Relaxed structures: P63mc InN(0001)B on Fd-3m ZnAl2S4(111)

8 cells of InN(0001)B on 2 of ZnAl2S4(111), with [11-20] along [1-10]; the film is strained by −0.3% and −0.3% in the plane and +0.2% along its normal. The learned potential PET-MAD placed the film on the substrate, for up to three pairs of terminations. DFT then relaxed up to 6 Å on each side of the interface, with the rest of the substrate held and the rest of the film rigid, and the same atoms of each slab alone.

The interface (32 Al, 64 In, 64 N, 64 S and 16 Zn atoms), relaxed in r2SCAN+rVV10:
240
Lattice="-3.5291 6.1126 0 -10.5874 -6.1126 0 0 0 57.6" pbc="T T F"
Al -7.093 4.054 6.62
S -12.106 -2.916 7.343
Zn -3.343 2.145 7.266
S -8.985 -2.914 7.388
S -10.545 -0.215 7.391
S -3.549 -0.081 7.502
Zn -10.836 1.893 7.485
S -8.785 3.069 7.51
S -5.378 3.071 7.501
S -7.033 0.005 7.611
S -3.549 6.099 7.565
Al -10.546 -4.05 8.744
Al -12.31 -0.998 8.744
Al -8.848 -1.034 8.784
Al -5.424 -0.991 8.976
Al -7.098 1.902 8.974
Al -5.151 5.176 8.967
S -10.593 -2.041 10.144
S -7.049 4.075 10.11
S -8.965 -5.177 10.256
S -7.094 -1.911 10.311
S -8.733 0.922 10.314
S -5.387 0.963 10.318
S -1.633 0.988 10.283
S -3.49 4.203 10.284
Zn -7.117 -4.108 11.072
Zn -3.49 2.06 11.087
Al -7.058 0 11.763
Al 0 0 11.763
Zn -10.587 -2.038 12.484
Zn -3.529 -2.037 12.484
S -10.587 -4.225 13.257
S -12.482 -0.944 13.257
S -8.693 -0.944 13.257
S -5.423 -0.944 13.257
S -1.635 -0.944 13.257
S -7.058 1.888 13.257
S -7.058 -4.075 13.363
S -3.529 2.037 13.363
Al -8.823 -5.094 14.645
Al -7.058 -2.038 14.645
Al -8.823 1.019 14.645
Al -5.294 1.019 14.645
Al -1.765 1.019 14.645
Al -3.529 4.075 14.645
S -7.058 0 15.927
S 0 0 15.927
S -8.693 -3.131 16.033
S -5.423 -3.131 16.033
S -10.587 0.15 16.033
S -3.529 0.15 16.033
S -5.164 2.981 16.033
S -1.894 2.981 16.033
Zn -10.587 -2.038 16.806
Zn -3.529 -2.037 16.806
Al -7.058 -4.075 17.526
Al -3.529 2.037 17.526
Zn -7.058 0 18.247
Zn 0 0 18.247
S -8.693 -5.019 19.02
S -7.058 -2.188 19.02
S -8.953 1.094 19.02
S -5.164 1.094 19.02
S -1.894 1.094 19.02
S -3.529 3.925 19.02
S -10.587 -2.038 19.126
S -3.529 -2.037 19.126
Al -8.823 -3.056 20.408
Al -5.294 -3.056 20.408
Al -10.587 0 20.408
Al -3.529 0 20.408
Al -5.294 3.056 20.408
Al -1.765 3.056 20.408
S -7.058 -4.075 21.69
S -3.529 2.037 21.69
S -10.587 -3.925 21.796
S -12.222 -1.094 21.796
S -8.953 -1.094 21.796
S -5.164 -1.094 21.796
S -1.894 -1.094 21.796
S -7.058 2.187 21.796
Zn -7.058 0 22.569
Zn 0 0 22.569
Al -10.587 -2.038 23.289
Al -3.529 -2.037 23.289
Zn -10.58 2.033 23.997
Zn -3.553 2.007 23.997
S -12.229 -2.998 24.732
S -8.945 -2.997 24.79
S -5.183 -2.983 24.82
S -3.532 -0.17 24.776
S -10.581 -0.147 24.773
S -5.426 3.132 24.772
S -7.054 0.026 24.93
S -3.53 6.067 24.898
Al -10.625 -4.136 26.069
Al -12.345 -1.059 26.136
Al -8.815 -1.002 26.151
Al -5.259 -1.022 26.22
Al -7.042 2.097 26.197
Al -5.342 5.044 26.219
S -10.574 -2.106 27.379
S -1.748 1.021 27.428
S -3.547 -2.046 27.538
S -5.328 1.031 27.51
S -3.507 4.159 27.525
S -7.079 -1.756 27.642
S -12.349 0.954 27.571
S -8.733 0.93 27.689
Zn -7.013 -3.831 28.512
Zn -3.512 2.061 28.617
In -0.188 0.051 29.133
Al -6.7 0.205 29.133
In -10.614 -0.482 29.221
N -5.587 -0.895 30.369
N -7.053 1.698 30.384
N -10.618 1.911 30.494
In -7.146 3.985 30.488
N -5.227 5.067 30.5
N -12.32 -1.039 30.57
N -3.547 1.965 30.575
N -10.661 -4.428 30.691
N -9.082 -1.068 30.669
In -7.191 -2.101 31.2
In -3.567 3.965 31.31
In -10.703 -2.388 31.379
In -1.931 0.863 31.449
In -8.831 0.999 31.378
In -5.273 0.996 31.421
In -12.34 0.953 31.456
N -7.148 3.961 33.201
N -7.138 -2.131 33.38
N -10.657 -2.203 33.508
N -8.88 0.933 33.507
N -5.354 0.925 33.535
N -3.586 3.979 33.464
N -12.375 0.91 33.571
N -1.858 0.888 33.572
In -5.322 -1.16 34.108
In -7.12 2.008 34.147
In -5.432 4.921 34.127
In -10.656 -4.235 34.207
In -12.407 -1.148 34.188
In -8.889 -1.125 34.153
In -10.626 1.979 34.193
In -3.596 1.954 34.21
N -10.655 -4.188 36.329
N -12.42 -1.131 36.329
N -8.89 -1.131 36.329
N -5.361 -1.131 36.329
N -10.655 1.925 36.329
N -7.126 1.925 36.329
N -3.597 1.925 36.329
N -5.361 4.981 36.329
In -10.655 -2.15 37.032
In -7.126 -2.15 37.032
In -12.419 0.907 37.032
In -8.89 0.907 37.032
In -5.361 0.907 37.032
In -1.832 0.907 37.032
In -7.126 3.963 37.032
In -3.597 3.963 37.032
N -10.655 -2.15 39.198
N -7.126 -2.15 39.198
N -12.419 0.906 39.198
N -8.89 0.906 39.198
N -5.361 0.906 39.198
N -1.832 0.906 39.198
N -7.126 3.963 39.198
N -3.597 3.963 39.198
In -10.655 -4.188 39.901
In -12.42 -1.131 39.901
In -8.891 -1.131 39.901
In -5.362 -1.131 39.901
In -10.655 1.925 39.901
In -7.126 1.925 39.901
In -3.597 1.925 39.901
In -5.362 4.981 39.901
N -10.655 -4.188 42.066
N -12.42 -1.131 42.066
N -8.89 -1.131 42.066
N -5.361 -1.131 42.066
N -10.655 1.925 42.066
N -7.126 1.925 42.066
N -3.597 1.925 42.066
N -5.361 4.981 42.066
In -10.655 -2.15 42.769
In -7.126 -2.15 42.769
In -12.419 0.907 42.769
In -8.89 0.907 42.769
In -5.361 0.907 42.769
In -1.832 0.907 42.769
In -7.126 3.963 42.769
In -3.597 3.963 42.769
N -10.655 -2.15 44.935
N -7.126 -2.15 44.935
N -12.419 0.906 44.935
N -8.89 0.906 44.935
N -5.361 0.906 44.935
N -1.832 0.906 44.935
N -7.126 3.963 44.935
N -3.597 3.963 44.935
In -10.655 -4.188 45.638
In -12.42 -1.131 45.638
In -8.891 -1.131 45.638
In -5.362 -1.131 45.638
In -10.655 1.925 45.638
In -7.126 1.925 45.638
In -3.597 1.925 45.638
In -5.362 4.981 45.638
N -10.665 -4.183 47.816
N -12.42 -1.14 47.816
N -8.89 -1.13 47.77
N -5.362 -1.14 47.816
N -10.647 1.931 47.815
N -7.136 1.93 47.816
N -3.589 1.931 47.815
N -5.361 4.983 47.77
In -12.42 0.907 48.399
In -5.362 0.907 48.399
In -10.617 -2.127 48.525
In -7.164 -2.127 48.526
In -8.892 0.862 48.529
In -1.834 0.862 48.529
In -7.087 3.985 48.525
In -3.635 3.986 48.526
N -10.606 -2.122 50.682
N -7.171 -2.116 50.684
N -12.42 0.909 50.679
N -8.893 0.861 50.685
N -5.362 0.909 50.679
N -1.835 0.861 50.685
N -7.077 3.991 50.682
N -3.642 3.997 50.684
In -10.709 -4.155 51.003
In -12.416 -1.19 51.005
In -5.358 -1.19 51.005
In -10.606 1.963 51.007
In -7.18 1.958 51.003
In -3.548 1.963 51.007

The strained slab of P63mc InN(0001)B alone (64 In and 64 N atoms), relaxed in r2SCAN+rVV10:
128
Lattice="-3.5291 6.1126 0 -10.5874 -6.1126 0 0 0 35.84" pbc="T T F"
In -7.127 -0.114 7.086
In -3.598 5.999 7.087
N -10.652 -4.337 8.254
N -12.547 -1.056 8.254
N -8.761 -1.057 8.257
N -5.489 -1.055 8.253
N -7.123 1.775 8.253
N -10.651 1.926 8.347
N -3.594 1.926 8.346
N -5.232 5.055 8.256
In -10.654 -2.15 8.619
In -7.125 3.962 8.62
In -7.124 -2.266 9.108
In -12.316 0.965 9.105
In -8.989 0.965 9.108
In -5.258 0.965 9.105
In -1.931 0.964 9.108
In -3.595 3.847 9.108
N -10.653 -2.15 10.939
N -7.123 3.963 10.94
N -12.421 0.904 11.249
N -5.363 0.904 11.249
N -7.123 -2.143 11.251
N -8.882 0.904 11.251
N -1.824 0.905 11.251
N -3.593 3.969 11.251
In -10.652 -4.146 11.847
In -12.381 -1.151 11.847
In -8.924 -1.151 11.847
In -5.322 -1.151 11.847
In -7.122 1.967 11.847
In -5.394 4.962 11.847
In -10.652 1.926 11.897
In -3.594 1.926 11.897
N -10.654 -4.188 14.026
N -12.418 -1.131 14.026
N -8.889 -1.131 14.026
N -5.36 -1.131 14.026
N -10.654 1.925 14.026
N -7.125 1.925 14.026
N -3.595 1.925 14.026
N -5.36 4.981 14.026
In -10.654 -2.15 14.729
In -7.124 -2.15 14.729
In -12.418 0.907 14.729
In -8.889 0.907 14.729
In -5.36 0.907 14.729
In -1.831 0.907 14.729
In -7.124 3.963 14.729
In -3.595 3.963 14.729
N -10.654 -2.15 16.895
N -7.125 -2.15 16.895
N -12.418 0.906 16.895
N -8.889 0.906 16.895
N -5.36 0.906 16.895
N -1.831 0.906 16.895
N -7.125 3.963 16.895
N -3.595 3.963 16.895
In -10.654 -4.188 17.597
In -12.418 -1.131 17.597
In -8.889 -1.131 17.597
In -5.36 -1.131 17.597
In -10.654 1.925 17.597
In -7.125 1.925 17.597
In -3.596 1.925 17.597
In -5.36 4.981 17.597
N -10.654 -4.188 19.763
N -12.418 -1.131 19.763
N -8.889 -1.131 19.763
N -5.36 -1.131 19.763
N -10.654 1.925 19.763
N -7.125 1.925 19.763
N -3.595 1.925 19.763
N -5.36 4.981 19.763
In -10.654 -2.15 20.466
In -7.124 -2.15 20.466
In -12.418 0.907 20.466
In -8.889 0.907 20.466
In -5.36 0.907 20.466
In -1.831 0.907 20.466
In -7.124 3.963 20.466
In -3.595 3.963 20.466
N -10.654 -2.15 22.632
N -7.125 -2.15 22.632
N -12.418 0.906 22.632
N -8.889 0.906 22.632
N -5.36 0.906 22.632
N -1.831 0.906 22.632
N -7.125 3.963 22.632
N -3.595 3.963 22.632
In -10.654 -4.188 23.335
In -12.418 -1.131 23.335
In -8.889 -1.131 23.335
In -5.36 -1.131 23.335
In -10.654 1.925 23.335
In -7.125 1.925 23.335
In -3.596 1.925 23.335
In -5.36 4.981 23.335
N -10.664 -4.183 25.513
N -12.419 -1.14 25.513
N -8.889 -1.13 25.466
N -5.361 -1.14 25.513
N -10.646 1.931 25.512
N -7.134 1.93 25.513
N -3.588 1.931 25.512
N -5.36 4.983 25.466
In -12.419 0.907 26.096
In -5.36 0.907 26.096
In -10.615 -2.127 26.222
In -7.163 -2.127 26.223
In -8.891 0.862 26.226
In -1.832 0.862 26.226
In -7.086 3.985 26.222
In -3.634 3.986 26.223
N -10.604 -2.122 28.379
N -7.17 -2.116 28.381
N -12.418 0.909 28.376
N -8.892 0.861 28.382
N -5.36 0.909 28.376
N -1.833 0.861 28.382
N -7.075 3.991 28.379
N -3.641 3.997 28.381
In -10.708 -4.155 28.7
In -12.415 -1.19 28.701
In -5.357 -1.19 28.701
In -10.605 1.963 28.704
In -7.178 1.958 28.7
In -3.547 1.963 28.704

The interface (32 Al, 64 In, 64 N, 64 S and 16 Zn atoms), relaxed in r2SCAN+rVV10:
240
Lattice="-3.5291 6.1126 0 -10.5874 -6.1126 0 0 0 60.48" pbc="T T F"
Al -7.093 4.054 7.552
Zn -3.343 2.145 8.197
S -12.106 -2.916 8.274
S -8.985 -2.914 8.319
S -10.545 -0.215 8.322
S -3.549 -0.081 8.433
Zn -10.836 1.893 8.416
S -8.785 3.069 8.441
S -5.378 3.071 8.433
S -7.033 0.005 8.542
S -3.549 6.099 8.496
Al -10.546 -4.05 9.675
Al -12.31 -0.998 9.675
Al -8.848 -1.034 9.716
Al -5.424 -0.991 9.907
Al -7.098 1.902 9.905
Al -5.151 5.176 9.898
S -7.049 4.075 11.041
S -10.593 -2.041 11.076
S -8.965 -5.177 11.188
S -7.094 -1.911 11.242
S -8.733 0.922 11.245
S -5.387 0.963 11.249
S -1.633 0.988 11.214
S -3.49 4.203 11.215
Zn -7.117 -4.108 12.003
Zn -3.49 2.06 12.018
Al -7.058 0 12.695
Al 0 0 12.695
Zn -10.587 -2.038 13.415
Zn -3.529 -2.037 13.415
S -10.587 -4.225 14.188
S -12.482 -0.944 14.188
S -8.693 -0.944 14.188
S -5.423 -0.944 14.188
S -1.635 -0.944 14.188
S -7.058 1.888 14.188
S -7.058 -4.075 14.294
S -3.529 2.037 14.294
Al -8.823 -5.094 15.576
Al -7.058 -2.038 15.576
Al -8.823 1.019 15.576
Al -5.294 1.019 15.576
Al -1.765 1.019 15.576
Al -3.529 4.075 15.576
S -7.058 0 16.858
S 0 0 16.858
S -8.693 -3.131 16.964
S -5.423 -3.131 16.964
S -10.587 0.15 16.964
S -3.529 0.15 16.964
S -5.164 2.981 16.964
S -1.894 2.981 16.964
Zn -10.587 -2.038 17.737
Zn -3.529 -2.037 17.737
Al -7.058 -4.075 18.458
Al -3.529 2.037 18.458
Zn -7.058 0 19.178
Zn 0 0 19.178
S -8.693 -5.019 19.951
S -7.058 -2.188 19.951
S -8.953 1.094 19.951
S -5.164 1.094 19.951
S -1.894 1.094 19.951
S -3.529 3.925 19.951
S -10.587 -2.038 20.057
S -3.529 -2.037 20.057
Al -8.823 -3.056 21.339
Al -5.294 -3.056 21.339
Al -10.587 0 21.339
Al -3.529 0 21.339
Al -5.294 3.056 21.339
Al -1.765 3.056 21.339
S -7.058 -4.075 22.621
S -3.529 2.037 22.621
S -10.587 -3.925 22.727
S -12.222 -1.094 22.727
S -8.953 -1.094 22.727
S -5.164 -1.094 22.727
S -1.894 -1.094 22.727
S -7.058 2.187 22.727
Zn -7.058 0 23.5
Zn 0 0 23.5
Al -10.587 -2.038 24.221
Al -3.529 -2.037 24.221
Zn -10.611 2.022 24.939
Zn -3.502 2.039 24.958
S -5.18 -2.962 25.639
S -8.977 -3.022 25.747
S -10.636 -0.168 25.692
S -3.501 -0.15 25.708
S -5.392 3.16 25.722
S -12.21 -2.987 25.771
S -7.069 0.01 25.76
S -14.106 -0.012 25.884
Al -8.864 -1.028 27.02
Al -5.28 -1.019 27.037
Al -7.061 2.09 27.009
Al -10.61 -4.105 27.248
Al -12.368 -1.034 27.215
Al -5.293 5.089 27.225
S -8.845 1.046 28.197
S -3.58 -2.053 28.4
S -7.072 -1.792 28.399
S -5.503 0.901 28.404
S -10.577 -2.003 28.476
S -1.664 0.92 28.511
S -12.46 0.915 28.609
S -3.506 4.207 28.611
Zn -3.586 1.977 29
Zn -7.087 -3.959 29.094
Al -7.43 0.259 29.73
N -8.441 -0.807 31.006
N -7.092 1.704 30.989
N -3.606 1.921 31.007
N -6.992 -3.983 31.076
In -10.156 -2.007 31.231
N -10.626 -4.002 31.304
N -1.942 -1.043 31.264
In -7.189 3.872 31.27
In -8.81 -4.923 31.542
In -3.784 3.928 31.519
In -1.789 1.019 31.582
In -6.73 -1.946 31.705
In -5.264 0.856 31.721
In -8.909 1.069 31.93
N -10.517 -1.968 33.558
N -7.027 3.999 33.645
N -12.312 0.978 33.715
N -3.457 4.069 33.684
N -6.996 -2.045 33.847
N -1.736 1.006 33.804
N -5.233 0.962 33.857
N -8.802 1.022 34.013
In -10.564 -4.037 34.339
In -12.283 -1.047 34.413
In -5.276 5.063 34.376
In -7.075 -4.075 34.493
In -8.784 -1.055 34.463
In -5.186 -1.086 34.485
In -6.982 2.031 34.473
In -3.47 2.037 34.451
N -10.542 -4.092 36.614
N -12.306 -1.036 36.614
N -8.777 -1.036 36.614
N -5.248 -1.036 36.614
N -10.542 2.021 36.614
N -7.013 2.021 36.614
N -3.483 2.021 36.614
N -5.248 5.077 36.614
In -10.541 -2.054 37.316
In -7.012 -2.054 37.316
In -12.306 1.002 37.316
In -8.777 1.002 37.316
In -5.248 1.002 37.316
In -1.719 1.002 37.316
In -7.012 4.058 37.316
In -3.483 4.058 37.316
N -10.542 -2.054 39.482
N -7.013 -2.054 39.482
N -12.306 1.002 39.482
N -8.777 1.002 39.482
N -5.248 1.002 39.482
N -1.719 1.002 39.482
N -7.012 4.058 39.482
N -3.483 4.058 39.482
In -10.542 -4.092 40.185
In -12.306 -1.036 40.185
In -8.777 -1.036 40.185
In -5.248 -1.036 40.185
In -10.542 2.021 40.185
In -7.013 2.021 40.185
In -3.484 2.021 40.185
In -5.248 5.077 40.185
N -10.542 -4.092 42.351
N -12.306 -1.036 42.351
N -8.777 -1.036 42.351
N -5.248 -1.036 42.351
N -10.542 2.021 42.351
N -7.013 2.021 42.351
N -3.483 2.021 42.351
N -5.248 5.077 42.351
In -10.541 -2.054 43.054
In -7.012 -2.054 43.054
In -12.306 1.002 43.054
In -8.777 1.002 43.054
In -5.248 1.002 43.054
In -1.719 1.002 43.054
In -7.012 4.058 43.054
In -3.483 4.058 43.054
N -10.542 -2.054 45.22
N -7.013 -2.054 45.22
N -12.306 1.002 45.22
N -8.777 1.002 45.22
N -5.248 1.002 45.22
N -1.719 1.002 45.22
N -7.012 4.058 45.22
N -3.483 4.058 45.22
In -10.542 -4.092 45.923
In -12.306 -1.036 45.923
In -8.777 -1.036 45.923
In -5.248 -1.036 45.923
In -10.542 2.021 45.923
In -7.013 2.021 45.923
In -3.484 2.021 45.923
In -5.248 5.077 45.923
N -10.497 -4.117 48.097
N -12.308 -0.982 48.099
N -8.778 -1.035 48.075
N -5.249 -0.982 48.099
N -10.588 1.995 48.098
N -6.968 1.995 48.097
N -3.53 1.995 48.098
N -5.249 5.077 48.075
In -10.566 -2.068 48.697
In -6.99 -2.068 48.696
In -8.778 1.03 48.695
In -1.719 1.03 48.695
In -7.037 4.045 48.697
In -3.461 4.045 48.696
In -12.308 1.003 48.994
In -5.249 1.003 48.994
N -10.533 -2.047 50.845
N -7.024 -2.047 50.845
N -8.777 0.991 50.844
N -1.718 0.991 50.844
N -7.004 4.066 50.845
N -3.495 4.065 50.845
In -8.779 -1.035 51.161
In -5.25 5.078 51.161
N -12.306 1.003 51.321
N -5.248 1.003 51.321
In -10.698 -4.002 51.804
In -12.309 -1.215 51.804
In -5.25 -1.215 51.804
In -10.388 2.109 51.803
In -7.169 2.111 51.804
In -3.33 2.109 51.803
N -12.308 -3.074 52.958
N -8.779 3.039 52.958

The strained slab of P63mc InN(0001)B alone (64 In and 64 N atoms), relaxed in r2SCAN+rVV10:
128
Lattice="-3.5291 6.1126 0 -10.5874 -6.1126 0 0 0 35.84" pbc="T T F"
N -10.584 -4.102 6.99
N -8.797 -1 6.971
N -1.738 -1 6.971
N -10.533 2.006 6.973
N -7.055 2.01 6.99
N -3.474 2.006 6.973
In -8.794 -4.94 7.544
In -10.414 -2.133 7.544
In -7.181 -2.137 7.543
In -8.794 1.006 7.513
In -1.736 1.006 7.513
In -5.265 1.172 7.544
In -6.885 3.979 7.544
In -3.651 3.975 7.543
N -10.578 -2.04 9.721
N -7.016 -2.042 9.72
N -12.324 0.984 9.721
N -5.266 0.984 9.721
N -7.049 4.073 9.721
N -3.487 4.071 9.72
N -8.796 1.005 9.752
N -1.738 1.005 9.752
In -10.576 -4.098 10.387
In -12.327 -1.033 10.416
In -8.796 -1.014 10.389
In -5.268 -1.033 10.416
In -10.545 2.014 10.389
In -7.047 2.015 10.387
In -3.486 2.014 10.389
In -5.267 5.099 10.389
N -10.563 -4.09 12.569
N -12.327 -1.034 12.569
N -8.798 -1.034 12.569
N -5.269 -1.034 12.569
N -10.563 2.023 12.569
N -7.034 2.023 12.569
N -3.505 2.023 12.569
N -5.269 5.079 12.569
In -10.563 -2.052 13.272
In -7.034 -2.052 13.272
In -12.327 1.004 13.272
In -8.798 1.004 13.272
In -5.269 1.004 13.272
In -1.74 1.004 13.272
In -7.034 4.06 13.272
In -3.504 4.06 13.272
N -10.563 -2.052 15.438
N -7.034 -2.052 15.438
N -12.327 1.004 15.438
N -8.798 1.004 15.438
N -5.269 1.004 15.438
N -1.74 1.004 15.438
N -7.034 4.06 15.438
N -3.504 4.06 15.438
In -10.563 -4.09 16.141
In -12.328 -1.034 16.141
In -8.799 -1.034 16.141
In -5.269 -1.034 16.141
In -10.563 2.023 16.141
In -7.034 2.023 16.141
In -3.505 2.023 16.141
In -5.269 5.079 16.141
N -10.563 -4.09 18.307
N -12.327 -1.034 18.307
N -8.798 -1.034 18.307
N -5.269 -1.034 18.307
N -10.563 2.023 18.307
N -7.034 2.023 18.307
N -3.505 2.023 18.307
N -5.269 5.079 18.307
In -10.563 -2.052 19.009
In -7.034 -2.052 19.009
In -12.327 1.004 19.009
In -8.798 1.004 19.009
In -5.269 1.004 19.009
In -1.74 1.004 19.009
In -7.034 4.06 19.009
In -3.504 4.06 19.009
N -10.563 -2.052 21.175
N -7.034 -2.052 21.175
N -12.327 1.004 21.175
N -8.798 1.004 21.175
N -5.269 1.004 21.175
N -1.74 1.004 21.175
N -7.034 4.06 21.175
N -3.504 4.06 21.175
In -10.563 -4.09 21.878
In -12.328 -1.034 21.878
In -8.799 -1.034 21.878
In -5.269 -1.034 21.878
In -10.563 2.023 21.878
In -7.034 2.023 21.878
In -3.505 2.023 21.878
In -5.269 5.079 21.878
N -8.8 -1.034 24.03
N -5.271 5.079 24.03
N -10.518 -4.116 24.053
N -12.329 -0.981 24.054
N -5.27 -0.981 24.054
N -10.609 1.997 24.054
N -6.989 1.997 24.053
N -3.551 1.997 24.054
In -10.587 -2.066 24.652
In -7.011 -2.066 24.652
In -8.799 1.031 24.651
In -1.741 1.031 24.651
In -7.058 4.046 24.652
In -3.482 4.046 24.652
In -12.329 1.005 24.949
In -5.271 1.005 24.949
N -10.554 -2.045 26.801
N -7.046 -2.046 26.8
N -8.798 0.992 26.8
N -1.74 0.992 26.8
N -7.025 4.067 26.801
N -3.517 4.067 26.8
In -8.8 -1.033 27.117
In -5.271 5.079 27.117
N -12.328 1.004 27.277
N -5.269 1.004 27.277
In -10.719 -4 27.76
In -12.33 -1.213 27.76
In -5.272 -1.213 27.76
In -10.409 2.11 27.758
In -7.19 2.113 27.76
In -3.351 2.11 27.758
N -12.329 -3.072 28.913
N -8.8 3.041 28.913
